Relaxed structures: P63/mmc V2GaC(0001) on Pnnm CrB4(001)

13 cells of V2GaC(0001) on 4 of CrB4(001), with [2-750] along [210]; the film is strained by +3.9% and +3.5% in the plane and −3.0% along its normal. The learned potential PET-MAD placed the film on the substrate, for up to three pairs of terminations. DFT then relaxed up to 6 Å on each side of the interface, with the rest of the substrate held and the rest of the film rigid, and the same atoms of each slab alone.

The interface (112 B, 26 C, 28 Cr, 26 Ga and 52 V atoms), relaxed in r2SCAN+rVV10:
244
Lattice="9.4122 5.4516 0 -9.4122 5.4516 0 0 0 34.56" pbc="T T F"
Cr 0.002 0 6.984
B -0.994 1.749 6.962
B 0.652 2.087 7.037
B -5.357 3.367 7.04
B -0.65 3.367 7.04
B 4.056 3.367 7.04
B -3.705 3.704 6.959
B 1.001 3.704 6.959
B 5.707 3.704 6.959
Cr -4.705 5.452 6.984
Cr 0.002 5.452 6.984
Cr 4.708 5.452 6.984
B -5.7 7.2 6.962
B -0.994 7.2 6.962
B 3.712 7.2 6.962
B -4.054 7.538 7.037
B 0.652 7.538 7.037
B 5.358 7.538 7.037
B -0.65 8.819 7.04
B 1.001 9.155 6.959
B 1.283 0.981 8.238
B -5.988 4.471 8.238
B -1.282 4.471 8.238
B 3.424 4.471 8.238
B -7.791 4.74 8.21
B -3.085 4.74 8.21
B 1.622 4.74 8.21
B 6.328 4.74 8.21
B -6.33 6.162 8.203
B -1.624 6.162 8.203
B 3.082 6.162 8.203
B 7.789 6.162 8.203
B -3.423 6.433 8.238
B 1.283 6.433 8.238
B 5.989 6.433 8.238
B -1.282 9.923 8.238
Cr -2.351 2.726 8.291
Cr 2.355 2.726 8.291
Cr -2.351 8.177 8.291
Cr 2.355 8.177 8.291
Cr 0.001 0.001 9.698
B -1.078 1.735 9.684
B 0.756 2.022 9.683
B -5.462 3.431 9.683
B -0.756 3.431 9.683
B 3.95 3.431 9.683
B -3.627 3.717 9.683
B 1.079 3.717 9.683
B 5.785 3.717 9.683
Cr -4.705 5.452 9.698
Cr 0.001 5.452 9.698
Cr 4.708 5.452 9.698
B -5.784 7.187 9.684
B -1.078 7.187 9.684
B 3.628 7.187 9.684
B -3.95 7.473 9.683
B 0.756 7.473 9.683
B 5.462 7.473 9.683
B -0.756 8.882 9.683
B 1.079 9.169 9.683
B 1.292 0.982 11.09
Cr -2.353 2.726 11.09
Cr 2.353 2.726 11.09
B -5.998 4.47 11.09
B -1.292 4.47 11.09
B 3.414 4.47 11.09
B -7.827 4.734 11.09
B -3.121 4.734 11.09
B 1.585 4.734 11.09
B 6.291 4.734 11.09
B -6.291 6.169 11.09
B -1.585 6.169 11.09
B 3.121 6.169 11.09
B 7.827 6.169 11.09
B -3.414 6.434 11.09
B 1.292 6.434 11.09
B 5.998 6.434 11.09
Cr -2.353 8.177 11.09
Cr 2.353 8.177 11.09
B -1.292 9.921 11.09
B -1.067 1.749 12.512
B 0.761 2.006 12.496
B -5.492 3.443 12.538
B 3.947 3.448 12.501
B -0.783 3.461 12.512
B -3.645 3.715 12.533
B 1.054 3.72 12.496
B 5.775 3.702 12.507
Cr -4.71 5.44 12.494
Cr 0.005 5.463 12.501
Cr 4.711 5.454 12.497
B -5.757 7.187 12.492
B -1.058 7.189 12.524
B 3.631 7.187 12.547
B -3.921 7.441 12.51
B 0.787 7.458 12.54
B 5.468 7.462 12.507
B -0.762 8.896 12.503
B 1.074 9.165 12.541
Cr 0 10.901 12.489
Cr 2.354 2.729 13.791
B 1.294 0.991 13.927
Cr -2.359 2.747 13.919
B 3.424 4.46 13.945
B 1.627 4.738 13.934
B 6.314 4.728 13.934
B -6.319 6.17 13.92
B 7.815 6.178 13.947
B 6.014 6.43 13.914
Cr -2.334 8.156 13.919
B -1.295 9.928 13.917
B -6.002 4.471 13.983
B -1.319 4.488 13.952
B -7.837 4.736 13.985
B -3.159 4.715 14.008
B -1.554 6.184 14
B 3.132 6.169 14.001
B -3.39 6.414 13.951
B 1.291 6.434 13.991
Cr 2.349 8.177 14.013
B 1.119 3.667 15.234
Cr 0.026 5.367 15.244
Cr -4.739 5.542 15.241
B -5.812 7.249 15.209
B 5.455 7.438 15.191
B -0.737 8.9 15.18
B -1.004 1.771 15.305
B 0.809 2.002 15.285
B -0.659 3.403 15.271
B 3.961 3.449 15.318
B 5.75 3.698 15.275
Cr 4.785 5.449 15.267
Cr 9.362 5.459 15.273
B -4.047 7.512 15.268
B -5.54 3.477 15.463
B -3.738 3.66 15.492
B 3.62 7.122 15.51
B -1.002 7.218 15.459
B 0.776 7.466 15.488
B 1.094 9.236 15.494
V 2.329 8.157 17.13
V -2.038 3.818 17.154
V 3.064 5.2 17.229
V -7.819 5.581 17.229
V -2.744 6.951 17.161
V -1.21 0.919 17.349
V 0.78 3.142 17.287
V -4.861 4.691 17.345
V 5.116 7.3 17.306
V -5.568 7.632 17.284
V -0.462 8.962 17.293
V 5.898 4.391 17.372
V 0.137 6.193 17.352
C -2.498 2.238 18.285
C 2.561 3.499 18.255
C -0.361 4.409 18.322
C 7.651 4.752 18.346
C -3.173 5.215 18.273
C -6.091 6.011 18.325
C 1.869 6.492 18.309
C 0.429 1.393 18.351
C 4.697 5.616 18.385
C -1.069 7.349 18.403
C -3.93 8.133 18.357
C 4.002 8.534 18.432
C 1.166 9.412 18.381
V 1.373 4.788 19.347
V 2.103 1.853 19.354
V -0.809 2.704 19.378
V -3.646 3.519 19.4
V 4.218 3.935 19.398
V -6.588 4.365 19.397
V -1.553 5.618 19.351
V 6.418 6.05 19.403
V -4.392 6.451 19.389
V 3.507 6.874 19.4
V 0.681 7.741 19.432
V -2.248 8.557 19.395
V -0.076 10.659 19.433
Ga -1.289 1.033 21.44
Ga 3.776 2.249 21.434
Ga 0.895 3.113 21.422
Ga -1.989 3.954 21.437
Ga 5.939 4.366 21.44
Ga -4.884 4.785 21.438
Ga 3.035 5.184 21.442
Ga -7.786 5.644 21.442
Ga 0.168 6.029 21.428
Ga -2.726 6.876 21.439
Ga 5.237 7.308 21.444
Ga 2.345 8.151 21.454
Ga -0.572 8.975 21.454
V 2.093 1.85 23.479
V -0.803 2.689 23.479
V -3.699 3.527 23.479
V 4.265 3.947 23.479
V -6.595 4.366 23.479
V 1.369 4.785 23.479
V -1.527 5.624 23.479
V 6.437 6.043 23.479
V -4.423 6.463 23.479
V 3.541 6.882 23.479
V 0.645 7.721 23.479
V -2.251 8.56 23.479
V -0.079 10.656 23.479
C 0.403 1.431 24.53
C -2.493 2.269 24.53
C 2.575 3.527 24.53
C -0.321 4.366 24.53
C 7.644 4.786 24.53
C -3.217 5.205 24.53
C 4.747 5.624 24.53
C -6.113 6.044 24.53
C 1.851 6.463 24.53
C -1.045 7.302 24.53
C -3.941 8.14 24.53
C 4.023 8.56 24.53
C 1.127 9.399 24.53
V -1.284 1.011 25.578
V 3.784 2.269 25.578
V 0.888 3.107 25.578
V -2.008 3.946 25.578
V 5.956 4.365 25.578
V -4.904 4.785 25.578
V 3.06 5.204 25.578
V -7.8 5.624 25.578
V 0.164 6.043 25.578
V -2.732 6.882 25.578
V 5.232 7.301 25.578
V 2.336 8.14 25.578
V -0.56 8.978 25.578
Ga 2.104 1.852 27.604
Ga -0.792 2.691 27.604
Ga -3.688 3.53 27.604
Ga 4.276 3.949 27.604
Ga -6.585 4.368 27.604
Ga 1.38 4.788 27.604
Ga -1.516 5.626 27.604
Ga 6.448 6.046 27.604
Ga -4.412 6.465 27.604
Ga 3.552 6.884 27.604
Ga 0.656 7.723 27.604
Ga -2.24 8.562 27.604
Ga -0.068 10.659 27.604

The strained slab of P63/mmc V2GaC(0001) alone (26 C, 26 Ga and 52 V atoms), relaxed in r2SCAN+rVV10:
104
Lattice="9.4122 5.4516 0 -9.4122 5.4516 0 0 0 24" pbc="T T F"
V -1.277 1.01 6.882
V 3.791 2.268 6.882
V 0.895 3.107 6.882
V -2.001 3.945 6.882
V 5.963 4.365 6.882
V -4.897 4.784 6.882
V 3.067 5.204 6.882
V -7.793 5.623 6.882
V 0.171 6.042 6.882
V -2.725 6.881 6.882
V 5.239 7.3 6.882
V 2.343 8.139 6.882
V -0.553 8.978 6.882
C 0.415 1.43 7.847
C -2.481 2.269 7.847
C 2.587 3.527 7.847
C -0.309 4.365 7.847
C 7.655 4.785 7.847
C -3.205 5.204 7.847
C 4.759 5.624 7.847
C -6.101 6.043 7.847
C 1.863 6.462 7.847
C -1.033 7.301 7.847
C -3.93 8.14 7.847
C 4.035 8.559 7.847
C 1.139 9.398 7.847
V 2.107 1.85 8.927
V -0.789 2.689 8.927
V -3.685 3.527 8.927
V 4.279 3.947 8.927
V -6.582 4.366 8.927
V 1.383 4.786 8.927
V -1.513 5.624 8.927
V 6.451 6.044 8.927
V -4.409 6.463 8.927
V 3.555 6.882 8.927
V 0.659 7.721 8.927
V -2.237 8.56 8.927
V -0.065 10.657 8.927
Ga -1.275 1.011 10.978
Ga 3.793 2.269 10.978
Ga 0.897 3.108 10.978
Ga -1.999 3.947 10.978
Ga 5.965 4.366 10.978
Ga -4.895 4.785 10.978
Ga 3.069 5.205 10.978
Ga -7.791 5.624 10.978
Ga 0.173 6.043 10.978
Ga -2.723 6.882 10.978
Ga 5.241 7.301 10.978
Ga 2.345 8.14 10.978
Ga -0.551 8.979 10.978
V 2.101 1.848 13.008
V -0.795 2.687 13.008
V -3.691 3.526 13.008
V 4.273 3.945 13.008
V -6.587 4.364 13.008
V 1.377 4.784 13.008
V -1.519 5.622 13.008
V 6.445 6.042 13.008
V -4.415 6.461 13.008
V 3.549 6.881 13.008
V 0.653 7.719 13.008
V -2.243 8.558 13.008
V -0.071 10.655 13.008
C 0.412 1.429 14.06
C -2.485 2.268 14.06
C 2.584 3.526 14.06
C -0.313 4.365 14.06
C 7.652 4.784 14.06
C -3.209 5.203 14.06
C 4.756 5.623 14.06
C -6.105 6.042 14.06
C 1.86 6.461 14.06
C -1.036 7.3 14.06
C -3.933 8.139 14.06
C 4.032 8.558 14.06
C 1.135 9.397 14.06
V -1.276 1.009 15.107
V 3.792 2.267 15.107
V 0.896 3.106 15.107
V -2 3.945 15.107
V 5.964 4.364 15.107
V -4.896 4.783 15.107
V 3.068 5.203 15.107
V -7.792 5.622 15.107
V 0.172 6.041 15.107
V -2.724 6.88 15.107
V 5.24 7.299 15.107
V 2.344 8.138 15.107
V -0.552 8.977 15.107
Ga 2.112 1.851 17.134
Ga -0.784 2.689 17.134
Ga -3.68 3.528 17.134
Ga 4.284 3.947 17.134
Ga -6.576 4.367 17.134
Ga 1.388 4.786 17.134
Ga -1.508 5.625 17.134
Ga 6.456 6.044 17.134
Ga -4.404 6.463 17.134
Ga 3.56 6.883 17.134
Ga 0.664 7.721 17.134
Ga -2.232 8.56 17.134
Ga -0.06 10.657 17.134
